Relaxed structures: R-3m KNdS2(10-11) on Fd-3m Si(110)

4 cells of KNdS2(10-11) on 6 of Si(110), with [01-1-1] along [1-10]; the film is strained by +3.0% and −1.5% in the plane and −0.8% along its normal. The learned potential PET-MAD placed the film on the substrate, for up to three pairs of terminations. DFT then relaxed up to 6 Å on each side of the interface, with the rest of the substrate held and the rest of the film rigid, and the same atoms of each slab alone.

The interface (12 H, 24 K, 24 Nd, 48 S and 144 Si atoms), relaxed in r2SCAN+rVV10:
252
Lattice="-7.6806 0 0 -3.8403 -16.293 0 0 0 60.48" pbc="T T F"
H -7.673 -14.07 7.735
H -3.832 -14.07 7.735
H -9.589 -11.713 7.734
H -5.749 -11.713 7.734
H -7.673 -8.639 7.735
H -3.832 -8.639 7.735
H -5.749 -6.282 7.734
H -1.909 -6.282 7.734
H -7.673 -3.208 7.735
H -3.832 -3.208 7.735
H -5.749 -0.851 7.734
H -1.909 -0.851 7.734
Si -9.593 -16.273 8.95
Si -5.753 -16.273 8.95
Si -7.672 -14.938 8.951
Si -3.832 -14.938 8.951
Si -9.593 -10.842 8.95
Si -5.753 -10.842 8.95
Si -7.672 -9.507 8.951
Si -3.832 -9.507 8.951
Si -5.753 -5.411 8.95
Si -1.913 -5.411 8.95
Si -7.672 -4.076 8.951
Si -3.832 -4.076 8.951
Si -9.594 -12.216 10.849
Si -5.754 -12.216 10.849
Si -5.754 -6.785 10.849
Si -1.913 -6.785 10.849
Si -5.754 -1.354 10.849
Si -1.914 -1.354 10.849
Si -7.675 -13.57 10.851
Si -3.834 -13.57 10.851
Si -7.675 -8.139 10.851
Si -3.834 -8.139 10.851
Si -7.675 -2.708 10.851
Si -3.834 -2.708 10.851
Si -9.598 -16.289 12.764
Si -5.758 -16.289 12.764
Si -7.677 -14.934 12.763
Si -3.836 -14.934 12.763
Si -9.598 -10.858 12.764
Si -5.758 -10.858 12.764
Si -7.677 -9.503 12.763
Si -3.836 -9.503 12.763
Si -5.758 -5.427 12.764
Si -1.918 -5.427 12.764
Si -7.677 -4.072 12.763
Si -3.836 -4.072 12.763
Si -7.681 -13.578 14.678
Si -3.84 -13.578 14.678
Si -9.601 -12.22 14.678
Si -5.76 -12.22 14.678
Si -7.681 -8.146 14.678
Si -3.84 -8.146 14.678
Si -5.76 -6.789 14.678
Si -1.92 -6.789 14.678
Si -7.681 -2.716 14.678
Si -3.84 -2.716 14.678
Si -5.76 -1.358 14.678
Si -1.92 -1.358 14.678
Si -7.681 -14.935 16.598
Si -3.84 -14.935 16.598
Si -9.601 -10.862 16.598
Si -5.76 -10.862 16.598
Si -7.681 -9.504 16.598
Si -3.84 -9.504 16.598
Si -5.76 -5.431 16.598
Si -1.92 -5.431 16.598
Si -7.681 -4.073 16.598
Si -3.84 -4.073 16.598
Si -5.76 0 16.598
Si -1.92 0 16.598
Si -7.681 -13.578 18.518
Si -3.84 -13.578 18.518
Si -9.601 -12.22 18.518
Si -5.76 -12.22 18.518
Si -7.681 -8.146 18.518
Si -3.84 -8.146 18.518
Si -5.76 -6.789 18.518
Si -1.92 -6.789 18.518
Si -7.681 -2.716 18.518
Si -3.84 -2.716 18.518
Si -5.76 -1.358 18.518
Si -1.92 -1.358 18.518
Si -7.681 -14.935 20.438
Si -3.84 -14.935 20.438
Si -9.601 -10.862 20.438
Si -5.76 -10.862 20.438
Si -7.681 -9.504 20.438
Si -3.84 -9.504 20.438
Si -5.76 -5.431 20.438
Si -1.92 -5.431 20.438
Si -7.681 -4.073 20.438
Si -3.84 -4.073 20.438
Si -5.76 0 20.438
Si -1.92 0 20.438
Si -7.681 -13.578 22.358
Si -3.84 -13.578 22.358
Si -9.601 -12.22 22.358
Si -5.76 -12.22 22.358
Si -7.681 -8.146 22.358
Si -3.84 -8.146 22.358
Si -5.76 -6.789 22.358
Si -1.92 -6.789 22.358
Si -7.681 -2.716 22.358
Si -3.84 -2.716 22.358
Si -5.76 -1.358 22.358
Si -1.92 -1.358 22.358
Si -7.681 -14.935 24.278
Si -3.84 -14.935 24.278
Si -9.601 -10.862 24.278
Si -5.76 -10.862 24.278
Si -7.681 -9.504 24.278
Si -3.84 -9.504 24.278
Si -5.76 -5.431 24.278
Si -1.92 -5.431 24.278
Si -7.681 -4.073 24.278
Si -3.84 -4.073 24.278
Si -5.76 0 24.278
Si -1.92 0 24.278
Si -3.822 -8.11 26.13
Si -5.741 -6.792 26.133
Si -7.75 -13.591 26.245
Si -3.861 -13.546 26.156
Si -5.811 -12.246 26.191
Si -7.643 -8.172 26.215
Si -1.873 -6.791 26.198
Si -7.629 -2.753 26.243
Si -1.895 -1.373 26.233
Si -5.754 -1.342 26.247
Si -9.645 -12.127 26.284
Si -3.822 -2.734 26.253
Si -3.946 -14.921 28.057
Si -5.78 -10.94 28.139
Si -4.066 -9.334 28.097
Si -5.611 -5.552 28.098
Si -1.757 -5.453 28.117
Si -7.747 -14.962 28.177
Si -9.705 -10.635 28.218
Si -7.659 -9.47 28.196
Si -7.538 -4.071 28.225
Si -3.734 -4.145 28.189
Si -1.983 -0.053 28.192
Si -5.847 -0.002 28.223
Si -4.141 -12.988 29.37
Si -5.158 -7.564 29.392
Si -7.745 -13.536 30.023
Si -9.705 -12.19 29.998
Si -3.842 -2.631 30.015
Si -8.89 -6.583 30.112
Si -5.888 -1.439 30.143
Si -1.879 -1.339 30.187
Si -5.982 -12.007 30.318
Si -7.25 -8.387 30.26
Si -7.782 -2.941 30.321
Si -3.232 -7.378 30.688
K -4.228 -15.034 31.49
K -6.034 -5.615 31.617
S -5.554 -0.209 31.942
S -9.959 -11.382 32.021
S -4.038 -3.517 32.04
S -3.457 -7.376 32.774
Nd -1.81 -4.915 32.902
Nd -7.762 -12.946 33.029
Nd -8.717 -8.95 32.957
Nd -3.107 -0.989 33.065
S -5.861 -14.788 33.983
S -6.75 -10.627 34.062
S -7.57 -6.605 34.068
S -0.968 -2.499 34.077
K -4.036 -11.998 34.658
K -10.788 -16.214 34.824
K -5.909 -3.82 34.8
K -5.061 -8.091 35.063
S -9.035 -13.437 35.527
S -2.264 -9.355 35.603
S -3.202 -5.255 35.552
S -4.239 -1.207 35.678
Nd -6.922 -15.066 36.621
Nd -7.896 -10.984 36.616
Nd -8.852 -6.903 36.601
Nd -2.112 -2.869 36.603
S -5.708 -12.587 37.537
S -6.668 -8.514 37.537
S -7.628 -4.441 37.537
S -0.908 -0.368 37.537
K -10.734 -14.029 38.377
K -4.013 -9.956 38.377
K -4.973 -5.882 38.377
K -5.933 -1.809 38.377
S -8.075 -15.468 39.218
S -9.035 -11.395 39.218
S -2.314 -7.322 39.218
S -3.275 -3.249 39.218
Nd -6.846 -12.929 40.147
Nd -7.806 -8.855 40.147
Nd -8.766 -4.782 40.147
Nd -2.046 -0.709 40.147
S -4.654 -14.462 41.074
S -5.614 -10.388 41.074
S -6.574 -6.315 41.074
S -7.534 -2.242 41.074
K -9.68 -15.903 41.914
K -2.959 -11.83 41.914
K -3.919 -7.756 41.914
K -4.879 -3.683 41.914
S -7.981 -13.269 42.754
S -8.941 -9.196 42.754
S -2.22 -5.123 42.754
S -3.18 -1.05 42.754
Nd -5.792 -14.803 43.684
Nd -6.752 -10.73 43.684
Nd -7.712 -6.657 43.684
Nd -0.991 -2.583 43.684
S -4.56 -12.263 44.611
S -5.52 -8.189 44.611
S -6.48 -4.116 44.611
S -7.44 -0.043 44.611
K -9.586 -13.704 45.451
K -2.865 -9.631 45.451
K -3.825 -5.558 45.451
K -4.785 -1.484 45.451
S -6.927 -15.144 46.291
S -7.887 -11.07 46.291
S -8.847 -6.997 46.291
S -2.126 -2.924 46.291
Nd -5.712 -12.666 47.28
Nd -6.654 -8.599 47.269
Nd -7.633 -4.519 47.28
Nd -0.893 -0.453 47.269
S -3.462 -14.259 48.155
S -4.422 -10.209 48.182
S -5.382 -6.112 48.155
S -6.342 -2.062 48.182
K -8.426 -15.677 49.114
K -2.665 -7.53 49.114
K -9.404 -11.516 49.178
K -3.644 -3.369 49.178
S -7.625 -8.873 49.945
S -1.865 -0.726 49.945
S -6.735 -12.925 50.008
S -8.656 -4.778 50.008
Nd -4.439 -14.542 50.761
Nd -5.323 -10.409 50.839
Nd -6.359 -6.396 50.761
Nd -7.243 -2.262 50.839
S -10.111 -16.152 51.772
S -3.461 -12.19 51.835
S -4.351 -8.006 51.772
S -5.381 -4.043 51.835
K -8.577 -13.636 52.594
K -2.817 -5.489 52.594

The strained slab of R-3m KNdS2(10-11) alone (24 K, 24 Nd and 48 S atoms), relaxed in r2SCAN+rVV10:
96
Lattice="-7.6806 0 0 -3.8403 -16.293 0 0 0 34.56" pbc="T T F"
K -3.895 -14.044 6.672
K -5.815 -5.898 6.671
S -9.019 -15.49 7.478
S -10.034 -11.52 7.527
S -3.258 -7.343 7.477
S -4.273 -3.373 7.526
Nd -9.121 -9.13 8.525
Nd -3.36 -0.984 8.525
Nd -8.095 -13.148 8.59
Nd -2.334 -5.002 8.59
S -5.798 -14.76 9.278
S -7.718 -6.613 9.278
S -6.836 -10.669 9.352
S -1.076 -2.523 9.353
K -10.819 -16.199 10.06
K -4.113 -12.02 10.127
K -5.058 -8.052 10.058
K -6.033 -3.874 10.127
S -9.043 -13.419 11.128
S -2.33 -9.323 11.102
S -3.282 -5.273 11.127
S -4.25 -1.177 11.102
Nd -6.827 -15.025 11.979
Nd -7.806 -10.946 11.988
Nd -8.748 -6.879 11.979
Nd -2.046 -2.8 11.988
S -5.639 -12.551 12.909
S -6.599 -8.478 12.909
S -7.559 -4.405 12.909
S -0.838 -0.332 12.909
K -10.664 -13.993 13.749
K -3.944 -9.919 13.749
K -4.904 -5.846 13.749
K -5.864 -1.773 13.749
S -8.005 -15.432 14.589
S -8.966 -11.359 14.589
S -2.245 -7.286 14.589
S -3.205 -3.212 14.589
Nd -6.777 -12.893 15.518
Nd -7.737 -8.819 15.518
Nd -8.697 -4.746 15.518
Nd -1.976 -0.673 15.518
S -4.585 -14.425 16.446
S -5.545 -10.352 16.446
S -6.505 -6.279 16.446
S -7.465 -2.206 16.446
K -9.61 -15.867 17.286
K -2.89 -11.794 17.286
K -3.85 -7.72 17.286
K -4.81 -3.647 17.286
S -7.911 -13.233 18.126
S -8.871 -9.16 18.126
S -2.151 -5.087 18.126
S -3.111 -1.014 18.126
Nd -5.722 -14.767 19.055
Nd -6.683 -10.694 19.055
Nd -7.643 -6.62 19.055
Nd -0.922 -2.547 19.055
S -4.49 -12.226 19.983
S -5.45 -8.153 19.983
S -6.411 -4.08 19.983
S -7.371 -0.007 19.983
K -9.516 -13.668 20.823
K -2.796 -9.595 20.823
K -3.756 -5.521 20.823
K -4.716 -1.448 20.823
S -6.857 -15.107 21.663
S -7.817 -11.034 21.663
S -8.777 -6.961 21.663
S -2.057 -2.888 21.663
Nd -6.585 -8.563 22.64
Nd -0.824 -0.416 22.64
Nd -5.643 -12.63 22.651
Nd -7.563 -4.483 22.651
S -3.392 -14.223 23.526
S -5.313 -6.076 23.526
S -4.353 -10.173 23.554
S -6.273 -2.026 23.554
K -8.356 -15.641 24.485
K -9.335 -11.48 24.549
K -2.596 -7.494 24.485
K -3.574 -3.333 24.549
S -7.556 -8.837 25.317
S -1.796 -0.69 25.317
S -6.666 -12.889 25.379
S -8.586 -4.742 25.379
Nd -4.369 -14.506 26.132
Nd -6.289 -6.359 26.132
Nd -5.253 -10.373 26.21
Nd -7.173 -2.226 26.21
S -10.042 -16.116 27.143
S -4.281 -7.97 27.143
S -3.392 -12.154 27.207
S -5.312 -4.007 27.207
K -8.508 -13.6 27.965
K -2.748 -5.453 27.965
